Relaxed structures from a DFT study of N on O's site in amorphous Ga-Zn oxide (Ga:Zn = 1:2)

They can include metastable forms and reference structures, such as a clean host or a free molecule. Learned potentials proposed many of the starting structures, and made any amorphous part.

A periodic cell (Ga24NO83Zn48, charge +1), relaxed in r2SCAN:
156
Lattice="12.5407 0 0 0 12.5407 0 0 0 12.5407" pbc="T T T"
O 11.849 0.586 0.087
Zn 11.213 7.278 0.109
Zn 2.181 11.101 0.173
Ga 7.323 7.648 0.299
O 6.888 3.043 0.37
O 8.921 1.241 0.514
O 0.41 10.335 0.45
Zn 0.977 3.922 0.586
Ga 5.659 10.395 0.586
O 4.58 1.407 0.925
O 9.6 6.486 0.902
Ga 10.193 4.736 1.01
O 1.863 5.632 1.073
O 10.016 10.868 1.065
Ga 11.691 11.537 1.058
Zn 2.696 1.104 1.172
Zn 8.431 11.952 1.242
Zn 7.052 4.746 1.256
Ga 3.196 6.905 1.395
O 11.899 4.511 1.637
Zn 12.102 1.673 1.747
Zn 0.718 8.94 1.734
O 12.168 7.411 1.76
O 1.407 2.432 1.889
O 8.897 3.931 2.132
O 7.392 7.914 2.119
O 2.575 8.445 2.107
Ga 8.889 2.051 2.177
O 2.448 11.932 2.163
O 4.728 6.664 2.381
O 5.342 9.998 2.354
Zn 5.395 2.075 2.533
Ga 0.231 5.893 2.603
O 4.099 3.581 2.739
Zn 9.226 7.37 2.734
O 12.233 12.317 2.673
O 10.531 1.71 2.931
Ga 5.741 8.242 2.898
O 7.279 1.786 3.032
O 6.614 4.833 3.126
Zn 4.107 11.312 3.076
O 8.053 11.584 3.097
Ga 2.312 3.364 3.246
Ga 4.851 5.112 3.459
O 0.552 9.763 3.509
O 1.5 4.949 3.616
Ga 1.224 11.508 3.574
O 9.911 8.884 3.693
O 5.106 0.335 3.796
Ga 8.226 4.528 3.914
Ga 6.98 0.214 3.994
Zn 2.346 8.907 3.972
O 9.292 5.953 4.065
Ga 11.167 0.45 4.205
Ga 9.005 10.371 4.205
O 12.259 6.701 4.344
Zn 11.719 8.618 4.285
O 2.851 10.751 4.487
O 5.425 8.184 4.683
O 2.489 2.418 4.82
O 10.309 11.486 4.957
O 4.088 5.379 5.058
O 0.393 12.392 5.079
Zn 4.125 1.194 5.247
Zn 1.305 5.932 5.287
Zn 10.717 5.996 5.335
O 8.188 3.513 5.432
O 2.219 7.737 5.503
O 7.78 10.27 5.532
O 7.359 0.694 5.724
O 10.68 1.413 5.737
Zn 4.149 7.178 5.677
Zn 1.284 1.332 5.921
O 5.088 2.745 5.854
Zn 3.451 3.823 6.001
Zn 6.346 9.13 6.046
Zn 10.029 3.127 6.148
O 11.512 4.387 6.109
Ga 6.848 2.45 6.18
O 12.265 9.203 6.192
Zn 11.898 11.079 6.221
Zn 3.364 11.066 6.305
Zn 9.522 0.168 6.539
O 2.989 0.446 6.672
O 5.251 10.783 6.729
O 1.831 4.781 6.845
Ga 1.399 8.634 6.921
Zn 7.036 11.558 6.87
O 10.084 6.778 7.021
Ga 0.193 3.927 7.389
O 0.604 2.164 7.496
O 4.008 7.074 7.579
Zn 11.308 8.199 7.583
O 2.297 10.046 7.585
Zn 8.577 7.696 7.796
N 6.824 8.444 7.871
O 11.164 11.746 7.886
O 6.816 2.303 8.035
O 8.476 12.093 7.99
O 9.595 3.372 8.052
O 0.576 7.46 8.091
Zn 2.7 5.923 8.199
Zn 10.105 5.219 8.302
Zn 12.107 0.796 8.44
Ga 2.796 0.783 8.489
O 9.921 9.139 8.614
Zn 4.954 10.502 8.595
Ga 5.348 7.523 8.711
O 7.049 9.724 8.684
Ga 9.696 10.987 8.825
O 3.447 2.417 9.018
O 11.937 4.629 8.986
Ga 8.296 2.67 9.054
Zn 5.319 2.201 9.162
O 1.272 0.073 9.253
O 3.889 11.958 9.292
Zn 2.058 10.809 9.355
Zn 0.318 6.225 9.549
O 9.048 6.406 9.47
O 5.767 6.154 9.795
O 4.787 8.974 9.763
O 2.192 5.396 9.914
O 11.553 1.56 10.12
Zn 9.785 7.948 10.258
Zn 2.642 3.538 10.431
O 7.63 3.767 10.38
Zn 7.54 5.654 10.383
O 8.633 1.456 10.457
Zn 11.605 3.434 10.575
Zn 6.705 9.194 10.555
O 9.444 11.442 10.617
O 5.671 1.172 10.831
O 1.988 9.681 10.877
Zn 7.426 0.077 11.043
Zn 0.711 1.084 11.117
Zn 4.108 12.49 11.178
Zn 10.326 0.587 11.272
O 0.165 6.937 11.325
Zn 0.302 9.017 11.263
O 0.934 3.18 11.386
Zn 3.753 8.918 11.396
O 4.277 3.86 11.521
Zn 4.917 5.698 11.457
O 8.3 8.534 11.507
O 10.976 8.834 11.452
Zn 1.895 6.201 11.68
Ga 8.422 2.797 11.825
O 2.327 0.402 11.922
O 10.084 3.729 11.985
Zn 9.527 10.045 11.967
O 3.607 7.073 12.111
Ga 5.295 2.489 12.166
O 6.809 5.953 12.344
O 5.854 8.736 12.333
O 4.102 10.814 12.254
O 7.068 11.39 12.472

A periodic cell (Ga24NO83Zn48, charge +1), relaxed in HSE06:
156
Lattice="12.5407 0 0 0 12.5407 0 0 0 12.5407" pbc="T T T"
O 11.839 0.587 0.086
Zn 11.228 7.255 0.126
Zn 2.17 11.104 0.163
Ga 7.313 7.669 0.289
O 6.88 3.066 0.358
O 8.875 1.239 0.534
O 0.403 10.329 0.453
Zn 0.993 3.923 0.6
Ga 5.644 10.396 0.58
O 4.568 1.444 0.937
O 9.62 6.463 0.926
Ga 10.198 4.719 1.038
Ga 11.689 11.538 1.049
O 1.892 5.622 1.055
O 10.021 10.863 1.065
Zn 2.692 1.098 1.182
Zn 7.068 4.762 1.254
Zn 8.439 11.931 1.258
Ga 3.194 6.91 1.39
Zn 12.101 1.664 1.745
O 11.905 4.507 1.651
Zn 0.729 8.944 1.742
O 12.203 7.401 1.761
O 1.408 2.433 1.901
O 7.378 7.919 2.107
O 2.579 8.438 2.118
Ga 8.879 2.047 2.19
O 8.896 3.922 2.152
O 2.448 11.926 2.163
O 5.331 9.996 2.342
O 4.722 6.669 2.375
Zn 5.393 2.074 2.548
Ga 0.222 5.886 2.615
Zn 9.197 7.36 2.746
O 12.234 12.312 2.662
O 4.098 3.586 2.751
O 10.524 1.691 2.917
Ga 5.732 8.244 2.893
O 7.276 1.789 3.05
O 6.609 4.838 3.119
Zn 4.109 11.316 3.086
O 8.049 11.59 3.117
Ga 2.313 3.371 3.248
Ga 4.848 5.12 3.448
O 0.553 9.765 3.513
O 1.509 4.959 3.606
Ga 1.225 11.506 3.563
O 9.902 8.881 3.686
O 5.106 0.34 3.805
Ga 8.201 4.521 3.927
Ga 6.978 0.222 4.008
Zn 2.345 8.915 3.976
O 9.258 5.946 4.078
Ga 11.166 0.442 4.19
Ga 9.008 10.367 4.206
O 12.243 6.686 4.345
Zn 11.714 8.61 4.27
O 2.848 10.755 4.487
O 5.424 8.185 4.675
O 2.494 2.429 4.818
O 10.327 11.471 4.937
O 4.098 5.377 5.048
O 0.4 12.401 5.055
Zn 4.13 1.209 5.259
Zn 1.304 5.938 5.278
Zn 10.7 5.972 5.327
O 8.17 3.507 5.441
O 2.222 7.737 5.504
O 7.797 10.255 5.536
O 7.335 0.69 5.738
O 10.667 1.401 5.709
Zn 4.156 7.168 5.674
Zn 1.288 1.336 5.91
O 5.087 2.744 5.899
Zn 3.453 3.832 5.994
Zn 6.346 9.133 6.037
O 11.492 4.37 6.111
Ga 6.845 2.443 6.204
Zn 10.017 3.104 6.156
O 12.271 9.191 6.182
Zn 11.926 11.071 6.19
Zn 3.37 11.067 6.305
Zn 9.565 0.127 6.538
O 2.986 0.446 6.672
O 5.259 10.784 6.729
O 1.815 4.785 6.837
Ga 1.398 8.632 6.915
Zn 7.064 11.541 6.875
O 10.083 6.761 7.013
Ga 0.183 3.928 7.38
O 0.595 2.169 7.476
O 4.021 7.058 7.573
Zn 11.313 8.174 7.557
O 2.288 10.046 7.574
Zn 8.581 7.685 7.789
N 6.825 8.446 7.868
O 11.201 11.747 7.85
O 8.52 12.058 7.984
O 6.817 2.297 8.057
O 9.584 3.347 8.06
O 0.591 7.455 8.086
Zn 2.676 5.943 8.178
Zn 10.094 5.202 8.297
Zn 12.12 0.802 8.444
Ga 2.799 0.785 8.483
O 9.943 9.125 8.598
Zn 4.952 10.494 8.588
Ga 5.356 7.516 8.696
O 7.04 9.697 8.668
Ga 9.758 10.975 8.815
O 3.434 2.418 9.017
O 11.935 4.63 8.979
Ga 8.301 2.641 9.072
Zn 5.305 2.232 9.158
O 1.282 0.088 9.259
Zn 2.047 10.817 9.339
O 3.893 11.963 9.283
O 9.047 6.404 9.46
Zn 0.322 6.219 9.552
O 4.789 8.963 9.748
O 5.778 6.157 9.787
O 2.195 5.409 9.901
O 11.548 1.575 10.112
Zn 9.767 7.961 10.245
Zn 2.638 3.558 10.421
O 7.676 3.762 10.387
Zn 7.544 5.645 10.376
O 8.599 1.424 10.486
Zn 6.706 9.187 10.54
Zn 11.616 3.44 10.579
O 9.633 11.398 10.597
O 5.603 1.23 10.854
O 1.971 9.701 10.868
Zn 0.699 1.099 11.124
Zn 7.295 0.211 11.185
Zn 10.333 0.568 11.238
Zn 4.068 12.502 11.168
O 0.183 6.931 11.326
Zn 0.299 9.003 11.266
O 0.936 3.19 11.392
Zn 3.741 8.937 11.37
O 4.259 3.903 11.529
Zn 4.924 5.737 11.453
O 8.298 8.548 11.507
O 10.977 8.784 11.463
Zn 1.915 6.204 11.673
Ga 8.434 2.802 11.842
O 2.309 0.407 11.935
O 10.092 3.714 12.015
Zn 9.569 10.038 11.956
O 3.608 7.102 12.112
Ga 5.26 2.544 12.194
O 4.098 10.824 12.244
O 6.818 5.973 12.343
O 5.857 8.754 12.319
O 7.053 11.405 12.491

A periodic cell (Ga24NO83Zn48, net moment 1 μB), relaxed in r2SCAN:
156
Lattice="12.5407 0 0 0 12.5407 0 0 0 12.5407" pbc="T T T"
O 11.78 0.645 0.071
Zn 11.206 7.169 0.132
Ga 7.199 7.765 0.204
Zn 2.157 11.126 0.208
O 0.387 10.349 0.397
O 6.807 3.099 0.456
Zn 0.995 3.931 0.597
Ga 5.562 10.507 0.58
O 8.899 1.335 0.652
O 9.603 6.396 0.946
O 4.554 1.45 1.034
O 9.996 10.864 1.015
Ga 11.661 11.569 1
Ga 10.172 4.639 1.091
O 1.884 5.652 1.062
Zn 8.411 12.006 1.069
Zn 2.679 1.113 1.24
Zn 7.061 4.831 1.258
Ga 3.203 6.953 1.362
O 11.912 4.494 1.664
Zn 0.69 8.961 1.702
Zn 12.065 1.703 1.756
O 12.179 7.406 1.765
O 1.402 2.457 1.925
O 7.361 7.985 2.039
O 2.558 8.489 2.07
O 8.879 3.854 2.22
O 2.448 11.914 2.189
O 5.317 10.071 2.339
Ga 8.832 1.937 2.397
O 4.712 6.723 2.386
Zn 5.473 2.027 2.623
Ga 0.246 5.891 2.607
O 12.218 12.309 2.627
Zn 9.15 7.328 2.711
O 4.152 3.598 2.785
Ga 5.736 8.317 2.889
O 10.574 1.765 3.029
O 8.407 12.001 2.995
O 6.643 4.962 3.136
Zn 4.094 11.324 3.162
O 7.248 1.786 3.332
Ga 2.357 3.39 3.252
Ga 4.866 5.162 3.461
O 0.523 9.751 3.494
O 1.553 4.986 3.609
O 9.847 8.875 3.646
Ga 1.196 11.495 3.557
O 5.136 0.269 3.913
Ga 8.21 4.502 3.948
Zn 2.345 8.916 3.944
Ga 9.027 10.468 3.931
O 9.273 5.946 4.08
Ga 11.169 0.43 4.209
Zn 11.67 8.589 4.246
Ga 7.005 12.492 4.19
O 12.251 6.675 4.346
O 2.812 10.748 4.537
O 5.383 8.343 4.664
O 2.525 2.451 4.831
O 7.407 10.637 4.845
O 10.354 11.393 4.891
O 0.378 12.409 5.04
O 4.151 5.425 5.089
Zn 4.151 1.209 5.301
Zn 10.732 5.883 5.306
Zn 1.343 5.966 5.278
O 8.181 3.537 5.513
O 2.242 7.756 5.479
Zn 4.215 7.245 5.682
O 10.624 1.302 5.804
O 7.35 0.647 5.928
Zn 1.288 1.344 5.863
O 5.092 2.745 5.98
Zn 3.482 3.868 6.022
Zn 6.386 9.434 5.955
O 11.503 4.27 6.089
Ga 6.864 2.433 6.236
Zn 10.008 3.033 6.215
O 12.252 9.135 6.158
Zn 11.915 11.034 6.179
Zn 9.342 0.029 6.312
Zn 3.368 11.09 6.355
O 2.946 0.469 6.682
O 1.831 4.799 6.831
Ga 1.412 8.652 6.893
O 5.261 10.865 6.867
O 10.128 6.656 7.011
Ga 0.215 3.915 7.374
N 6.843 8.172 7.419
O 0.639 2.144 7.481
Zn 11.363 8.061 7.54
Zn 6.862 11.808 7.498
O 3.979 7.172 7.576
O 2.214 10.104 7.585
Zn 8.611 7.608 7.736
O 8.697 11.505 7.675
O 11.453 11.593 7.937
O 0.665 7.387 8.042
O 6.799 2.182 8.123
O 9.531 3.305 8.11
Zn 2.639 6.04 8.166
Zn 10.075 5.144 8.319
Zn 12.033 0.819 8.412
Ga 2.63 0.903 8.469
Ga 5.451 7.522 8.597
O 9.974 8.972 8.6
Zn 4.812 10.655 8.761
Ga 9.98 10.848 8.778
O 3.356 2.524 8.963
O 11.928 4.61 8.964
Zn 5.216 2.267 9.146
Ga 8.261 2.62 9.168
O 1.165 0.177 9.337
O 3.665 12.07 9.306
O 8.993 6.358 9.445
Zn 1.897 10.893 9.355
Zn 0.303 6.199 9.549
O 6.595 11.253 9.518
O 5.764 6.115 9.697
O 5 8.973 9.681
O 2.191 5.437 9.887
O 11.456 1.636 10.062
Zn 9.734 7.877 10.277
Zn 2.596 3.591 10.429
Zn 7.503 5.609 10.394
O 7.624 3.723 10.484
O 9.855 11.337 10.532
O 8.509 1.341 10.55
Zn 11.536 3.471 10.616
Zn 6.73 9.653 10.595
Zn 7.036 0.059 10.806
O 1.966 9.605 10.764
O 5.449 1.341 10.872
Zn 0.632 1.138 11.126
Zn 3.962 0.052 11.163
Zn 10.292 0.57 11.176
Zn 0.288 8.961 11.246
O 0.154 6.871 11.333
Zn 3.798 8.949 11.266
O 0.885 3.219 11.385
Zn 4.888 5.751 11.375
O 8.222 8.642 11.415
O 10.959 8.708 11.479
O 4.175 3.951 11.6
Zn 1.915 6.207 11.667
Zn 9.595 10.027 11.91
O 2.23 0.453 12.002
Ga 8.369 2.715 11.953
O 10.048 3.7 12.026
O 3.605 7.126 12.072
O 4.022 10.868 12.183
Ga 5.192 2.584 12.269
O 6.772 6.026 12.316
O 5.77 8.864 12.297
O 6.962 11.501 12.474

A periodic cell (Ga24NO83Zn48, net moment 1 μB), relaxed in HSE06:
156
Lattice="12.5407 0 0 0 12.5407 0 0 0 12.5407" pbc="T T T"
O 11.79 0.629 0.073
Zn 11.214 7.174 0.141
Ga 7.195 7.773 0.201
Zn 2.15 11.124 0.186
O 6.817 3.107 0.443
O 0.386 10.337 0.41
Zn 1.002 3.928 0.61
Ga 5.565 10.508 0.583
O 8.896 1.339 0.655
O 4.556 1.468 1.035
O 1.91 5.635 1.043
O 9.618 6.39 0.961
O 9.998 10.872 1.003
Ga 11.664 11.559 1.002
Ga 10.174 4.637 1.098
Zn 8.413 12.01 1.078
Zn 2.684 1.104 1.239
Zn 7.064 4.835 1.249
Ga 3.203 6.944 1.359
O 11.912 4.497 1.667
Zn 0.712 8.958 1.718
Zn 12.072 1.678 1.759
O 12.21 7.398 1.757
O 1.406 2.452 1.932
O 7.346 7.979 2.035
O 2.568 8.467 2.088
O 8.888 3.857 2.235
O 2.445 11.913 2.192
O 5.31 10.066 2.337
Ga 8.837 1.948 2.392
O 4.712 6.713 2.377
Zn 5.474 2.023 2.629
Ga 0.23 5.885 2.616
O 12.214 12.294 2.629
Zn 9.13 7.329 2.721
O 4.145 3.595 2.798
Ga 5.721 8.311 2.879
O 10.572 1.745 3.018
O 8.383 11.97 2.999
O 6.636 4.946 3.126
Zn 4.093 11.329 3.164
O 7.258 1.772 3.319
Ga 2.352 3.391 3.253
Ga 4.864 5.159 3.453
O 0.53 9.751 3.502
O 1.548 4.988 3.598
O 9.841 8.88 3.646
Ga 1.196 11.493 3.556
O 5.139 0.273 3.919
Ga 9.019 10.464 3.945
Ga 8.196 4.504 3.951
Zn 2.349 8.921 3.956
O 9.242 5.951 4.095
Ga 11.168 0.425 4.207
Zn 11.668 8.594 4.245
Ga 7.006 12.498 4.194
O 12.235 6.669 4.34
O 2.813 10.753 4.538
O 5.372 8.332 4.651
O 2.522 2.456 4.83
O 7.421 10.65 4.883
O 10.352 11.393 4.888
O 0.379 12.414 5.03
O 4.153 5.422 5.077
Zn 4.152 1.221 5.307
Zn 10.715 5.881 5.302
Zn 1.334 5.968 5.267
O 8.17 3.535 5.507
O 2.234 7.755 5.487
Zn 4.211 7.233 5.685
O 10.612 1.298 5.786
O 7.34 0.66 5.926
Zn 1.29 1.345 5.866
Zn 6.363 9.43 5.936
O 5.093 2.75 5.988
Zn 3.479 3.872 6.009
O 11.489 4.272 6.09
Ga 6.86 2.442 6.247
Zn 10.004 3.025 6.213
O 12.249 9.141 6.157
Zn 11.914 11.043 6.178
Zn 9.326 0.026 6.29
Zn 3.362 11.089 6.362
O 2.948 0.471 6.686
O 1.814 4.803 6.825
Ga 1.4 8.65 6.893
O 5.261 10.859 6.872
O 10.134 6.659 7.007
Ga 0.202 3.919 7.368
N 6.83 8.156 7.411
O 0.62 2.153 7.466
Zn 11.352 8.074 7.534
Zn 6.868 11.797 7.49
O 3.981 7.156 7.577
O 2.207 10.096 7.58
Zn 8.608 7.59 7.729
O 8.704 11.554 7.701
O 11.46 11.596 7.938
O 6.799 2.207 8.128
O 9.525 3.307 8.106
O 0.654 7.405 8.055
Zn 2.626 6.038 8.156
Zn 10.076 5.145 8.314
Zn 12.045 0.823 8.42
Ga 2.65 0.895 8.475
Ga 5.443 7.512 8.597
O 9.963 8.989 8.588
Zn 4.827 10.65 8.765
Ga 9.984 10.861 8.774
O 3.361 2.513 8.969
O 11.928 4.613 8.963
Zn 5.225 2.289 9.168
Ga 8.267 2.62 9.168
O 1.179 0.189 9.335
Zn 1.897 10.895 9.344
O 3.667 12.058 9.306
O 8.991 6.363 9.436
O 6.597 11.252 9.522
Zn 0.312 6.194 9.553
O 5.764 6.108 9.689
O 5.003 8.962 9.681
O 2.196 5.439 9.883
O 11.461 1.635 10.069
Zn 9.707 7.902 10.259
Zn 2.605 3.596 10.428
Zn 7.503 5.606 10.384
O 7.646 3.724 10.483
O 9.87 11.334 10.527
O 8.511 1.346 10.551
Zn 11.551 3.466 10.619
Zn 6.721 9.655 10.602
Zn 7.04 0.058 10.811
O 1.959 9.633 10.778
O 5.452 1.341 10.878
Zn 0.637 1.141 11.13
Zn 3.966 0.045 11.162
Zn 10.297 0.565 11.172
O 0.169 6.882 11.33
Zn 0.286 8.955 11.251
Zn 3.796 8.957 11.264
O 0.894 3.221 11.393
Zn 4.894 5.758 11.374
O 8.217 8.649 11.42
O 10.954 8.69 11.471
O 4.196 3.947 11.586
Zn 1.925 6.212 11.662
Zn 9.613 10.023 11.904
O 2.237 0.451 12.002
Ga 8.38 2.716 11.951
O 10.052 3.701 12.037
O 3.611 7.134 12.075
O 4.029 10.868 12.19
Ga 5.203 2.585 12.27
O 6.78 6.037 12.312
O 5.774 8.871 12.299
O 6.959 11.504 12.484

A periodic cell (Ga24NO83Zn48, charge -1), relaxed in r2SCAN:
156
Lattice="12.5407 0 0 0 12.5407 0 0 0 12.5407" pbc="T T T"
O 5.527 8.736 0.017
O 11.765 0.644 0.066
Zn 11.169 7.172 0.144
Ga 7.094 7.84 0.097
Zn 2.134 11.099 0.144
O 0.352 10.353 0.407
O 6.806 3.138 0.474
Zn 1.019 3.927 0.609
Ga 5.575 10.475 0.566
O 8.875 1.339 0.686
O 9.603 6.353 0.954
O 9.947 10.868 0.969
Ga 11.612 11.561 0.986
O 4.559 1.461 1.061
Ga 10.189 4.613 1.105
O 1.864 5.676 1.09
Zn 8.379 12.016 1.129
Zn 2.687 1.088 1.238
Zn 7.076 4.9 1.232
Ga 3.231 6.981 1.337
O 11.93 4.478 1.671
Zn 0.675 8.958 1.694
Zn 12.073 1.691 1.752
O 12.165 7.401 1.768
O 1.416 2.446 1.928
O 7.388 8.003 1.959
O 2.547 8.505 2.041
O 8.894 3.854 2.248
O 2.442 11.908 2.186
Ga 8.831 1.949 2.425
O 4.705 6.764 2.414
O 5.382 10.137 2.388
Zn 5.483 2.032 2.65
Ga 0.276 5.888 2.592
O 12.194 12.29 2.613
Zn 9.124 7.335 2.682
O 4.165 3.613 2.79
Ga 5.793 8.362 2.882
O 10.583 1.763 3.027
O 8.413 11.986 3.05
O 6.651 4.985 3.116
Zn 4.095 11.336 3.16
Ga 2.374 3.381 3.254
O 7.253 1.779 3.362
Ga 4.873 5.19 3.452
O 0.518 9.748 3.489
Ga 1.189 11.495 3.539
O 1.551 4.963 3.622
O 9.843 8.866 3.647
O 5.14 0.275 3.942
Ga 8.208 4.526 3.949
Zn 2.345 8.924 3.918
Ga 9.021 10.448 3.987
O 9.271 5.97 4.082
Ga 11.161 0.42 4.201
Zn 11.668 8.576 4.233
Ga 7.002 12.469 4.232
O 12.274 6.673 4.346
O 2.805 10.749 4.534
O 5.562 8.3 4.699
O 2.542 2.446 4.834
O 7.424 10.628 4.926
O 10.382 11.374 4.899
O 0.383 12.422 5.02
O 4.149 5.443 5.08
Zn 4.159 1.205 5.33
Zn 10.74 5.89 5.294
Zn 1.385 5.981 5.269
O 8.174 3.561 5.519
O 2.283 7.773 5.46
Zn 4.281 7.277 5.657
O 10.599 1.304 5.782
Zn 1.298 1.343 5.863
O 7.353 0.658 5.958
O 5.097 2.756 5.984
Zn 3.493 3.883 6.015
O 11.49 4.275 6.094
O 12.263 9.121 6.144
Zn 6.474 9.392 6.126
Ga 6.867 2.447 6.249
Zn 9.999 3.033 6.216
Zn 11.956 11.023 6.163
Zn 9.378 0.002 6.344
Zn 3.376 11.078 6.353
O 2.94 0.464 6.695
O 1.841 4.802 6.826
Ga 1.427 8.646 6.875
O 5.24 10.866 6.876
O 10.115 6.642 7.013
Ga 0.221 3.93 7.363
O 0.632 2.157 7.465
O 4.005 7.156 7.545
Zn 11.368 8.043 7.524
Zn 6.862 11.847 7.483
O 2.184 10.115 7.585
Zn 8.573 7.538 7.71
O 8.716 11.442 7.659
N 6.941 8.422 7.83
O 11.47 11.633 7.897
O 0.689 7.358 8.002
O 6.794 2.206 8.134
O 9.529 3.278 8.117
Zn 2.658 6.05 8.17
Zn 10.075 5.121 8.33
Zn 12.043 0.844 8.411
Ga 2.64 0.889 8.486
Ga 5.455 7.51 8.603
O 10.097 8.977 8.65
Zn 4.787 10.632 8.777
Ga 10.037 10.841 8.76
O 3.361 2.512 8.979
O 11.933 4.606 8.962
Zn 5.225 2.262 9.182
Ga 8.262 2.597 9.188
O 1.159 0.179 9.34
O 3.653 12.06 9.33
Zn 1.898 10.88 9.375
O 6.589 11.322 9.423
Zn 0.294 6.211 9.531
O 9.029 6.31 9.489
Zn 7.059 9.436 9.637
O 5.723 6.047 9.664
O 4.929 8.958 9.708
O 2.168 5.435 9.881
O 11.456 1.645 10.062
Zn 9.721 7.875 10.274
Zn 2.593 3.595 10.428
Zn 7.48 5.601 10.37
O 7.634 3.711 10.497
O 9.882 11.341 10.509
O 8.492 1.318 10.575
Zn 11.534 3.478 10.626
O 1.928 9.639 10.832
Zn 7.034 12.515 10.836
O 5.466 1.336 10.899
Zn 0.627 1.14 11.127
Zn 3.979 0.052 11.181
Zn 10.286 0.571 11.168
O 0.107 6.901 11.308
O 8.075 8.703 11.253
Zn 0.214 9 11.271
Zn 3.845 8.951 11.312
O 0.882 3.226 11.394
Zn 4.863 5.739 11.355
O 10.875 8.723 11.542
O 4.162 3.934 11.613
Zn 1.851 6.215 11.672
Zn 9.448 10.046 11.867
O 2.223 0.456 11.998
Ga 8.359 2.703 11.973
O 10.056 3.669 12.044
O 3.549 7.073 12.039
O 4.027 10.905 12.208
Ga 5.2 2.585 12.29
O 6.763 6.054 12.272
O 6.963 11.504 12.52

A periodic cell (Ga24NO83Zn48, charge -1), relaxed in HSE06:
156
Lattice="12.5407 0 0 0 12.5407 0 0 0 12.5407" pbc="T T T"
O 5.536 8.746 0.014
O 11.775 0.628 0.069
Ga 7.093 7.845 0.095
Zn 2.125 11.095 0.108
Zn 11.178 7.178 0.156
O 0.349 10.341 0.419
O 6.816 3.142 0.461
Zn 1.023 3.922 0.621
Ga 5.578 10.478 0.568
O 8.874 1.342 0.687
O 9.617 6.348 0.969
O 9.948 10.875 0.96
Ga 11.615 11.551 0.989
O 4.558 1.478 1.059
Ga 10.19 4.61 1.112
O 1.881 5.665 1.076
Zn 8.381 12.018 1.134
Zn 2.691 1.077 1.237
Zn 7.074 4.9 1.222
Ga 3.23 6.971 1.338
O 11.93 4.482 1.673
Zn 0.696 8.958 1.711
Zn 12.08 1.665 1.757
O 12.192 7.398 1.765
O 1.419 2.442 1.934
O 7.375 7.998 1.956
O 2.555 8.482 2.064
O 2.439 11.91 2.194
O 8.904 3.853 2.262
Ga 8.836 1.956 2.418
O 4.707 6.753 2.405
O 5.372 10.13 2.384
Ga 0.266 5.884 2.595
O 12.19 12.277 2.617
Zn 5.484 2.026 2.651
Zn 9.107 7.336 2.692
O 4.159 3.609 2.8
Ga 5.782 8.357 2.873
O 10.581 1.743 3.018
O 6.645 4.968 3.106
O 8.386 11.955 3.052
Zn 4.094 11.339 3.163
O 7.261 1.764 3.348
Ga 2.369 3.382 3.255
Ga 4.872 5.185 3.443
O 0.523 9.75 3.498
Ga 1.19 11.494 3.539
O 1.549 4.966 3.611
O 9.835 8.87 3.651
O 5.142 0.278 3.947
Zn 2.345 8.929 3.933
Ga 8.195 4.524 3.95
Ga 9.012 10.445 3.999
O 9.24 5.973 4.095
Ga 11.162 0.415 4.202
Zn 11.666 8.58 4.23
Ga 7 12.472 4.234
O 12.258 6.666 4.34
O 2.806 10.752 4.535
O 5.55 8.293 4.687
O 2.538 2.452 4.834
O 10.376 11.376 4.896
O 7.437 10.64 4.961
O 0.383 12.426 5.011
O 4.153 5.438 5.066
Zn 4.159 1.216 5.335
Zn 10.723 5.889 5.291
Zn 1.374 5.983 5.259
O 8.164 3.556 5.512
O 2.275 7.77 5.47
Zn 4.278 7.261 5.657
O 10.591 1.3 5.769
Zn 1.3 1.344 5.866
O 7.345 0.668 5.955
O 5.098 2.759 5.992
Zn 3.491 3.887 6.002
O 11.475 4.281 6.1
O 12.259 9.126 6.143
Zn 6.457 9.38 6.118
Zn 9.996 3.025 6.216
Zn 11.948 11.031 6.164
Zn 9.354 0.004 6.315
Ga 6.864 2.454 6.258
Zn 3.369 11.078 6.358
O 2.941 0.468 6.699
O 1.826 4.807 6.822
Ga 1.413 8.645 6.875
O 5.237 10.862 6.876
O 10.113 6.649 7.008
Ga 0.209 3.935 7.359
O 0.614 2.167 7.45
O 4.014 7.135 7.543
Zn 11.356 8.055 7.519
Zn 6.871 11.824 7.476
O 2.18 10.105 7.581
Zn 8.565 7.527 7.712
O 8.729 11.489 7.684
N 6.933 8.415 7.827
O 11.487 11.63 7.904
O 0.678 7.374 8.014
O 6.795 2.23 8.139
O 9.523 3.28 8.114
Zn 2.647 6.051 8.16
Zn 10.078 5.123 8.322
Zn 12.055 0.847 8.417
Ga 2.658 0.884 8.49
Ga 5.452 7.505 8.601
O 10.093 8.994 8.646
Zn 4.798 10.631 8.777
Ga 10.045 10.855 8.758
O 3.366 2.505 8.983
O 11.933 4.61 8.961
Zn 5.232 2.283 9.199
Ga 8.266 2.599 9.188
O 1.174 0.194 9.339
O 3.654 12.052 9.329
Zn 1.896 10.885 9.361
O 6.59 11.317 9.425
Zn 0.304 6.207 9.536
O 9.029 6.314 9.479
Zn 7.049 9.428 9.635
O 5.727 6.046 9.659
O 4.923 8.95 9.702
O 2.175 5.44 9.88
O 11.459 1.643 10.068
Zn 9.701 7.893 10.26
Zn 2.602 3.602 10.428
Zn 7.482 5.599 10.363
O 7.655 3.713 10.496
O 9.896 11.34 10.508
O 8.494 1.323 10.574
Zn 11.547 3.473 10.629
O 1.92 9.669 10.842
Zn 7.037 12.512 10.836
O 5.468 1.336 10.903
Zn 0.632 1.144 11.131
Zn 3.982 0.047 11.179
Zn 10.29 0.568 11.166
O 0.122 6.914 11.306
O 8.071 8.707 11.256
Zn 0.213 8.995 11.276
Zn 3.852 8.959 11.313
O 0.892 3.231 11.4
Zn 4.869 5.747 11.352
O 10.87 8.706 11.538
O 4.184 3.931 11.6
Zn 1.862 6.223 11.67
Zn 9.466 10.043 11.861
O 2.228 0.453 11.998
Ga 8.369 2.704 11.969
O 3.556 7.082 12.045
O 10.059 3.67 12.054
O 4.033 10.905 12.212
Ga 5.21 2.585 12.289
O 6.77 6.064 12.268
O 6.957 11.512 12.529
